Relaxed structures: Fm-3m BaTe(100) on Ia-3 Lu2O3(110)

6 cells of BaTe(100) on 2 of Lu2O3(110), with [011] along [001]; the film is strained by +3.1% and −2.8% in the plane and +0.2% along its normal. The learned potential PET-MAD placed the film on the substrate, for up to three pairs of terminations. DFT then relaxed up to 6 Å on each side of the interface, with the rest of the substrate held and the rest of the film rigid, and the same atoms of each slab alone.

The interface (36 Ba, 80 Lu, 120 O and 36 Te atoms), relaxed in r2SCAN+rVV10:
272
Lattice="5.9118 8.3605 0 -11.8235 8.3605 0 0 0 50.4" pbc="T T F"
O 0.826 4.126 6.716
O -2.13 12.486 6.716
O -8.106 10.649 6.8
O 0.762 10.649 6.8
O -2.43 5.718 6.938
Lu -7.642 8.573 6.946
Lu 1.225 8.573 6.946
O -5.386 14.079 6.938
O -6.493 6.754 6.957
O 2.374 6.754 6.957
Lu 1.488 2.146 7.12
Lu -1.467 10.507 7.12
Lu -4.407 6.322 7.157
Lu 4.46 6.322 7.157
O -0.664 1.874 7.307
Lu -1.201 4.028 7.298
O -9.637 8.367 7.34
O -0.769 8.367 7.34
O -3.62 10.235 7.307
Lu -4.157 12.388 7.298
Lu -7.2 5.172 8.388
Lu 1.668 5.172 8.388
O -4.957 5.049 8.699
Lu -1.661 7.018 8.717
O -3.788 7.588 8.669
O 5.08 7.588 8.669
O -6.746 9.131 8.727
O 2.121 9.131 8.727
O -7.913 13.41 8.699
Lu -4.617 15.379 8.717
Lu -7.57 11.251 8.803
Lu 1.298 11.251 8.803
O 1.997 2.998 8.998
O -2.498 3.281 8.966
O -0.438 5.22 8.954
O -0.959 11.359 8.998
O -5.454 11.641 8.966
O -3.393 13.58 8.954
Lu -1.642 1.225 9.062
Lu -4.598 9.585 9.062
O -9.585 8.261 10.318
O -0.718 8.261 10.318
O -6.9 6.208 10.396
O 1.968 6.208 10.396
Lu -4.64 6.411 10.445
Lu 4.228 6.411 10.445
O -0.435 2.232 10.59
O -3.391 10.593 10.59
Lu -1.466 4.191 10.662
O -2.509 6.129 10.737
Lu -7.395 8.357 10.677
Lu 1.472 8.357 10.677
Lu -4.421 12.552 10.662
O -5.465 14.489 10.737
Lu -10.138 10.319 10.89
Lu -1.271 10.319 10.89
O -7.888 10.516 10.896
O 0.979 10.516 10.896
O -5.194 8.432 11.002
O 3.674 8.432 11.002
Lu -10.15 7.177 12.248
Lu -1.282 7.177 12.248
O -2.507 3.132 12.324
O -4.941 5.407 12.332
O -5.463 11.492 12.324
O -7.896 13.767 12.332
O -0.449 5.082 12.409
O -3.405 13.442 12.409
Lu -1.282 1.322 12.488
Lu -7.194 5.503 12.488
Lu 1.674 5.503 12.488
Lu -4.238 9.683 12.488
O 1.985 3.361 12.567
O -8.035 7.595 12.644
O 0.832 7.595 12.644
O -0.971 11.721 12.567
Lu -4.63 3.274 12.728
O -10.991 9.131 12.652
O -2.123 9.131 12.652
Lu -7.586 11.634 12.728
O -5.079 8.356 13.978
O 3.788 8.356 13.978
Lu -1.674 4.319 14.058
O -2.252 6.504 14.063
Lu -4.63 12.679 14.058
O -5.208 14.865 14.063
O -8.164 10.13 14.213
O 0.703 10.13 14.213
Lu 1.478 2.09 14.298
Lu -4.434 6.27 14.298
Lu 4.434 6.27 14.298
Lu -1.478 10.451 14.298
O -0.704 2.41 14.383
O -3.659 10.771 14.383
O -6.615 6.037 14.533
O 2.252 6.037 14.533
Lu -7.194 8.222 14.538
Lu 1.674 8.222 14.538
O -3.788 4.185 14.618
O -6.744 12.545 14.618
Lu -1.282 0.906 15.868
O 2.123 3.41 15.944
Lu -4.238 9.267 15.868
O -0.832 11.77 15.944
O -0.832 4.946 15.952
O -10.852 9.18 16.029
O -1.985 9.18 16.029
O -3.788 13.306 15.952
Lu -1.674 7.038 16.108
Lu -7.586 11.219 16.108
Lu 1.282 11.219 16.108
Lu -4.63 15.399 16.108
O -8.419 7.459 16.187
O 0.449 7.459 16.187
Lu -7.586 5.364 16.348
Lu 1.282 5.364 16.348
O -3.927 7.134 16.264
O 4.941 7.134 16.264
O -6.361 9.409 16.272
O 2.507 9.409 16.272
O -3.659 4.094 17.598
O -6.615 12.454 17.598
O -0.971 2.046 17.683
Lu 1.282 2.229 17.678
O -3.927 10.406 17.683
Lu -1.674 10.589 17.678
O -6.361 6.411 17.833
O 2.507 6.411 17.833
Lu -1.478 4.18 17.918
Lu -7.39 8.361 17.918
Lu 1.478 8.361 17.918
Lu -4.434 12.541 17.918
O -8.419 10.31 18.003
O 0.449 10.31 18.003
O 0.704 4.267 18.238
Lu -4.238 6.132 18.158
O -1.985 6.315 18.153
O -2.252 12.627 18.238
Lu -7.194 14.492 18.158
O -4.941 14.675 18.153
Lu -4.239 3.003 19.501
O -10.851 9.563 19.532
Lu -7.181 11.359 19.471
O -8.408 7.302 19.58
O 0.426 7.342 19.563
O -1.979 9.601 19.61
Lu -1.287 1.325 19.693
Lu 1.67 5.524 19.688
O 4.943 7.565 19.714
O -6.347 9.243 19.66
O 2.501 9.273 19.663
Lu -4.23 9.69 19.736
Lu -7.186 5.489 19.757
O -3.925 7.535 19.845
O -8.065 13.298 19.809
O -2.121 3.437 19.877
O -5.076 4.961 19.923
O -5.063 11.778 19.899
Lu -4.638 15.819 19.902
Lu -1.698 7.467 19.959
O 0.89 4.157 21.175
O -8.16 10.626 21.238
Lu -7.584 8.47 21.318
Lu 1.295 8.501 21.328
O 0.697 10.679 21.327
O -2.115 12.525 21.315
O -5.228 14.328 21.38
O -2.254 5.967 21.493
Lu 4.381 6.286 21.463
Lu -10.336 10.442 21.492
O 2.218 6.593 21.567
Lu -1.481 10.449 21.629
O -0.679 1.879 21.704
Lu -4.467 6.247 21.661
O -6.632 6.57 21.68
Lu -1.247 4.054 21.777
O -3.683 10.197 21.809
O -9.701 8.361 21.854
O -0.823 8.355 21.927
Lu -4.286 12.415 21.858
O 5.046 7.668 22.902
O -7.917 13.229 22.879
Lu 1.764 4.968 22.962
Lu -4.766 15.47 23.127
Lu -1.609 6.991 23.249
O 2.176 9.098 23.222
Lu -7.662 11.244 23.217
Lu -1.347 13.385 23.166
O -2.426 3.21 23.287
O -5.036 4.954 23.284
O -3.715 7.562 23.34
O -6.867 9.13 23.288
Lu 1.351 11.229 23.33
O 1.976 2.87 23.401
Lu 4.202 9.508 23.379
O -5.488 11.56 23.423
O -0.313 5.285 23.455
Lu -4.822 9.479 23.461
O -3.538 13.762 23.46
O -0.955 11.245 23.6
Ba -0.39 3.803 25.721
Ba -4.334 6.2 25.678
Ba -5.104 13.004 25.669
Te -11.654 8.546 25.863
Ba 2.52 7.722 26.13
Ba -8.172 9.12 26.119
Ba -1.312 10.644 26.141
Te -8.647 12.675 26.141
Te -7.641 5.744 26.218
Te -0.926 7.234 26.21
Te -3.795 2.764 26.325
Te -4.673 9.673 26.381
Te -0.319 3.592 29.497
Ba -11.671 8.461 29.541
Te -5.239 13.34 29.506
Ba -7.705 5.669 29.649
Te -4.279 6.371 29.586
Te 2.613 7.768 29.578
Te -8.223 9.157 29.576
Ba -8.691 12.648 29.601
Ba -3.767 2.929 29.686
Ba -0.876 7.056 29.651
Ba -4.751 9.853 29.722
Te -1.312 10.56 29.664
Te -3.78 2.893 33.116
Ba -0.332 3.59 33.116
Te -7.721 5.68 33.116
Ba -4.273 6.377 33.116
Te -0.824 7.074 33.116
Ba 2.624 7.77 33.116
Te -11.662 8.467 33.116
Ba -8.214 9.164 33.116
Te -4.765 9.861 33.116
Ba -1.317 10.557 33.116
Te -8.707 12.647 33.116
Ba -5.258 13.344 33.116
Ba -3.78 2.893 36.634
Te -0.332 3.59 36.634
Ba -7.721 5.68 36.634
Te -4.273 6.377 36.634
Ba -0.824 7.074 36.634
Te 2.624 7.77 36.634
Ba -11.662 8.467 36.634
Te -8.214 9.164 36.634
Ba -4.765 9.861 36.634
Te -1.317 10.557 36.634
Ba -8.707 12.647 36.634
Te -5.258 13.344 36.634
Te -3.78 2.897 40.132
Te -7.721 5.684 40.132
Te -0.824 7.077 40.132
Te -11.662 8.471 40.132
Te -4.765 9.864 40.132
Te -8.707 12.651 40.132
Ba -0.33 3.592 40.154
Ba -4.271 6.379 40.154
Ba 2.626 7.772 40.154
Ba -8.212 9.165 40.154
Ba -1.315 10.559 40.154
Ba -5.256 13.346 40.154
Ba -3.781 2.892 43.549
Ba -7.723 5.679 43.549
Ba -0.826 7.072 43.549
Ba -11.664 8.466 43.549
Ba -4.767 9.859 43.549
Ba -8.708 12.646 43.549
Te -0.334 3.592 43.629
Te -4.275 6.379 43.629
Te 2.622 7.772 43.629
Te -8.216 9.166 43.629
Te -1.319 10.559 43.629
Te -5.26 13.346 43.629

The strained slab of Fm-3m BaTe(100) alone (36 Ba and 36 Te atoms), relaxed in r2SCAN+rVV10:
72
Lattice="5.9118 8.3605 0 -11.8235 8.3605 0 0 0 30.72" pbc="T T F"
Te -3.802 2.912 6.604
Te -7.743 5.699 6.606
Te -0.846 7.092 6.605
Te -11.684 8.485 6.603
Te -4.788 9.878 6.605
Te -8.728 12.666 6.604
Ba -0.352 3.605 6.686
Ba -4.295 6.391 6.687
Ba 2.604 7.784 6.685
Ba -8.232 9.178 6.686
Ba -1.338 10.571 6.686
Ba -5.279 13.36 6.686
Ba -3.8 2.913 10.082
Te -0.352 3.61 10.104
Ba -7.744 5.695 10.083
Te -4.294 6.397 10.104
Ba -0.843 7.092 10.082
Te 2.603 7.79 10.103
Ba -11.684 8.485 10.08
Te -8.235 9.183 10.104
Ba -4.788 9.876 10.082
Te -1.338 10.577 10.104
Ba -8.727 12.663 10.081
Te -5.28 13.364 10.104
Te -3.8 2.909 13.604
Ba -0.351 3.606 13.604
Te -7.741 5.696 13.604
Ba -4.292 6.393 13.604
Te -0.844 7.089 13.604
Ba 2.605 7.786 13.604
Te -11.682 8.483 13.604
Ba -8.233 9.179 13.604
Te -4.785 9.876 13.604
Ba -1.336 10.573 13.604
Te -8.726 12.663 13.604
Ba -5.278 13.36 13.604
Ba -3.8 2.909 17.121
Te -0.351 3.606 17.121
Ba -7.741 5.696 17.121
Te -4.292 6.393 17.121
Ba -0.844 7.089 17.121
Te 2.605 7.786 17.121
Ba -11.682 8.483 17.121
Te -8.233 9.179 17.121
Ba -4.785 9.876 17.121
Te -1.336 10.573 17.121
Ba -8.726 12.663 17.121
Te -5.278 13.36 17.121
Te -3.8 2.913 20.62
Ba -0.349 3.607 20.641
Te -7.741 5.699 20.62
Ba -4.29 6.394 20.641
Te -0.844 7.093 20.62
Ba 2.607 7.788 20.641
Te -11.682 8.486 20.62
Ba -8.231 9.181 20.641
Te -4.785 9.88 20.62
Ba -1.334 10.574 20.641
Te -8.726 12.667 20.62
Ba -5.275 13.361 20.641
Ba -3.801 2.908 24.036
Ba -7.742 5.694 24.036
Ba -0.845 7.088 24.036
Ba -11.683 8.481 24.036
Ba -4.786 9.875 24.036
Ba -8.727 12.662 24.036
Te -0.353 3.608 24.117
Te -4.294 6.394 24.117
Te 2.603 7.788 24.117
Te -8.236 9.181 24.117
Te -1.338 10.575 24.117
Te -5.28 13.362 24.117

The interface (36 Ba, 80 Lu, 120 O and 36 Te atoms), relaxed in r2SCAN+rVV10:
272
Lattice="5.9118 8.3605 0 -11.8235 8.3605 0 0 0 50.4" pbc="T T F"
O -3.636 7.742 6.789
O 5.231 7.742 6.789
O -6.857 9.109 6.788
O 2.011 9.109 6.788
Lu 1.667 4.94 6.861
O -5.064 4.956 6.866
O -8.02 13.316 6.866
Lu -1.288 13.3 6.861
O -0.438 5.33 6.956
O -3.394 13.69 6.956
O 1.951 2.932 7.13
Lu -1.708 7.018 7.073
Lu -7.609 11.172 7.053
Lu 1.258 11.172 7.053
O -1.005 11.293 7.13
Lu -4.664 15.379 7.073
O -2.59 3.157 7.18
Lu -4.771 9.493 7.233
Lu 4.097 9.493 7.233
O -5.546 11.518 7.18
Lu -4.627 6.384 8.367
Lu 4.241 6.384 8.367
O -9.61 8.266 8.398
O -0.742 8.266 8.398
O -6.918 6.172 8.528
O 1.949 6.173 8.528
Lu -1.437 4.136 8.618
Lu -4.393 12.496 8.618
O -0.464 2.188 8.683
Lu -7.423 8.334 8.701
Lu 1.444 8.334 8.701
O -3.42 10.548 8.683
O -2.495 6.112 8.796
O -5.451 14.472 8.796
Lu -10.188 10.306 8.999
Lu -1.321 10.306 8.999
O -7.92 10.463 9.043
O 0.948 10.463 9.043
O -5.255 8.445 9.058
O 3.612 8.445 9.058
O -2.499 3.146 10.408
O -4.913 5.439 10.381
Lu -1.287 7.152 10.36
O -5.455 11.506 10.408
O -7.869 13.799 10.381
Lu -4.243 15.513 10.36
O -0.446 5.077 10.502
O -3.402 13.438 10.502
Lu -1.303 1.327 10.571
Lu -7.19 5.506 10.593
Lu 1.678 5.506 10.593
Lu -4.259 9.687 10.571
O 1.973 3.367 10.661
O -8.06 7.6 10.744
O 0.807 7.6 10.744
O -0.983 11.727 10.661
Lu -4.619 3.291 10.809
O -11.003 9.106 10.758
O -2.136 9.106 10.758
Lu -7.575 11.652 10.809
O -5.079 8.356 12.082
O 3.788 8.356 12.082
Lu -1.674 4.319 12.162
O -2.252 6.504 12.167
Lu -4.63 12.679 12.162
O -5.208 14.865 12.167
O -8.164 10.13 12.317
O 0.703 10.13 12.317
Lu 1.478 2.09 12.402
Lu -4.434 6.27 12.402
Lu 4.434 6.27 12.402
Lu -1.478 10.451 12.402
O -0.704 2.41 12.487
O -3.659 10.771 12.487
O -6.615 6.037 12.637
O 2.252 6.037 12.637
Lu -7.194 8.222 12.642
Lu 1.674 8.222 12.642
O -3.788 4.185 12.722
O -6.744 12.545 12.722
Lu -1.282 0.906 13.972
O 2.123 3.41 14.048
Lu -4.238 9.267 13.972
O -0.832 11.77 14.048
O -0.832 4.946 14.056
O -10.852 9.18 14.133
O -1.985 9.18 14.133
O -3.788 13.306 14.056
Lu -1.674 7.038 14.212
Lu -7.586 11.219 14.212
Lu 1.282 11.219 14.212
Lu -4.63 15.399 14.212
O -8.419 7.459 14.291
O 0.449 7.459 14.291
O -3.927 7.134 14.368
O 4.941 7.134 14.368
O -6.361 9.409 14.376
O 2.507 9.409 14.376
Lu -7.586 5.364 14.452
Lu 1.282 5.364 14.452
O -3.659 4.094 15.703
O -6.615 12.454 15.703
O -0.971 2.046 15.787
Lu 1.282 2.229 15.782
O -3.927 10.406 15.787
Lu -1.674 10.589 15.782
O -6.361 6.411 15.937
O 2.507 6.411 15.937
Lu -1.478 4.18 16.022
Lu -7.39 8.361 16.022
Lu 1.478 8.361 16.022
Lu -4.434 12.541 16.022
O -8.419 10.31 16.107
O 0.449 10.31 16.107
O 0.704 4.267 16.342
Lu -4.238 6.132 16.262
O -1.985 6.315 16.257
O -2.252 12.627 16.342
Lu -7.194 14.492 16.262
O -4.941 14.675 16.257
Lu -4.238 2.997 17.592
Lu -7.194 11.357 17.592
O -8.419 7.312 17.669
O 0.449 7.312 17.669
O -10.852 9.587 17.677
O -1.985 9.587 17.677
Lu -1.282 1.322 17.833
Lu -7.194 5.503 17.833
Lu 1.674 5.503 17.833
O -6.361 9.262 17.754
O 2.507 9.262 17.754
Lu -4.238 9.683 17.833
O -3.927 7.541 17.912
O 4.941 7.541 17.912
O -2.123 3.414 17.988
O -5.079 4.951 17.997
O -5.079 11.775 17.988
O -8.035 13.311 17.997
Lu -10.542 7.454 18.073
Lu -1.674 7.454 18.073
O -2.128 12.533 19.279
O 0.822 4.197 19.361
Lu -7.611 8.508 19.384
Lu 1.281 8.508 19.421
O -8.186 10.697 19.397
O 0.717 10.668 19.396
Lu 1.466 2.095 19.645
O -2.229 5.947 19.572
Lu -4.413 6.256 19.596
Lu -1.474 10.441 19.614
O -5.213 14.325 19.588
Lu 4.436 6.282 19.67
O -6.596 6.615 19.67
O 2.254 6.599 19.749
O -3.653 10.232 19.808
Lu -4.222 12.401 19.822
O -0.72 1.846 19.911
Lu -1.272 4.035 19.881
O -9.721 8.368 20.004
O -0.839 8.358 19.977
Lu -7.157 5.103 21.134
O -3.811 7.572 21.229
O -4.934 5 21.292
Lu 1.686 5.135 21.287
O -6.797 9.162 21.256
O 5.084 7.576 21.398
O 2.099 9.148 21.363
O -7.922 13.392 21.409
Lu -1.706 7.061 21.526
Lu -7.596 11.245 21.464
Lu 1.289 11.241 21.47
O -0.909 11.339 21.519
O -5.473 11.641 21.478
O 1.999 2.962 21.612
O -2.483 3.278 21.586
Lu -4.625 9.527 21.621
O -3.378 13.551 21.574
Lu -4.622 15.366 21.555
O -0.472 5.242 21.686
Lu -1.647 1.187 21.831
O -6.89 6.332 22.789
O -3.267 10.616 22.756
Lu -4.734 6.503 22.868
O -0.785 8.373 22.958
Lu -4.328 12.444 23.028
O 1.978 6.262 23.122
Lu 4.247 6.429 23.084
O -9.563 8.233 23.084
Lu -7.304 8.35 23.14
Lu -1.532 4.221 23.175
O -0.398 2.32 23.253
O -2.696 6.045 23.312
Lu 1.444 8.379 23.283
Lu -1.274 10.348 23.298
O -5.447 14.238 23.285
O -5.188 8.506 23.427
Lu -10.073 10.221 23.396
O -7.872 10.501 23.505
O 0.869 10.703 23.524
O 3.602 8.443 23.608
Ba -2.692 7.718 25.553
Ba -3.863 15.063 25.604
Te -2.98 11.572 25.808
Ba 4.298 9.322 25.88
Ba -6.627 10.615 25.92
Ba 0.56 11.998 26.03
Ba 1.386 5.252 26.067
Te -6.226 7.04 26.091
Te -7.145 14.103 26.141
Te -1.975 4.366 26.197
Te 0.706 8.554 26.255
Te -10.061 10.124 26.337
Te -2.668 7.916 29.407
Te -3.654 14.877 29.443
Ba -6.11 7.204 29.52
Te 4.239 9.305 29.539
Te -6.57 10.697 29.488
Ba -3.124 11.408 29.466
Te 0.335 12.073 29.527
Ba -2.129 4.441 29.612
Te 1.311 5.121 29.561
Ba 0.787 8.592 29.624
Ba -7.064 14.194 29.576
Ba -10.04 9.976 29.663
Te -2.155 4.424 33.048
Ba 1.294 5.121 33.048
Te -6.096 7.211 33.048
Ba -2.648 7.908 33.048
Te 0.801 8.604 33.048
Ba 4.25 9.301 33.048
Te -10.037 9.998 33.048
Ba -6.589 10.694 33.048
Te -3.14 11.391 33.048
Ba 0.308 12.088 33.048
Te -7.081 14.178 33.048
Ba -3.633 14.875 33.048
Ba -2.155 4.424 36.566
Te 1.294 5.121 36.566
Ba -6.096 7.211 36.566
Te -2.648 7.908 36.566
Ba 0.801 8.604 36.566
Te 4.25 9.301 36.566
Ba -10.037 9.998 36.566
Te -6.589 10.694 36.566
Ba -3.14 11.391 36.566
Te 0.308 12.088 36.566
Ba -7.081 14.178 36.566
Te -3.633 14.875 36.566
Te -2.155 4.428 40.064
Ba 1.296 5.122 40.086
Te -6.096 7.215 40.064
Ba -2.646 7.909 40.086
Te 0.801 8.608 40.064
Ba 4.252 9.303 40.086
Te -10.037 10.001 40.064
Ba -6.587 10.696 40.086
Te -3.14 11.395 40.064
Ba 0.31 12.09 40.086
Te -7.081 14.182 40.064
Ba -3.631 14.876 40.086
Ba -2.156 4.423 43.481
Ba -6.097 7.21 43.481
Ba 0.8 8.603 43.481
Ba -10.039 9.996 43.481
Ba -3.141 11.39 43.481
Ba -7.083 14.177 43.481
Te 1.292 5.123 43.561
Te -2.65 7.91 43.561
Te 4.247 9.303 43.561
Te -6.591 10.696 43.561
Te 0.306 12.09 43.561
Te -3.635 14.877 43.561
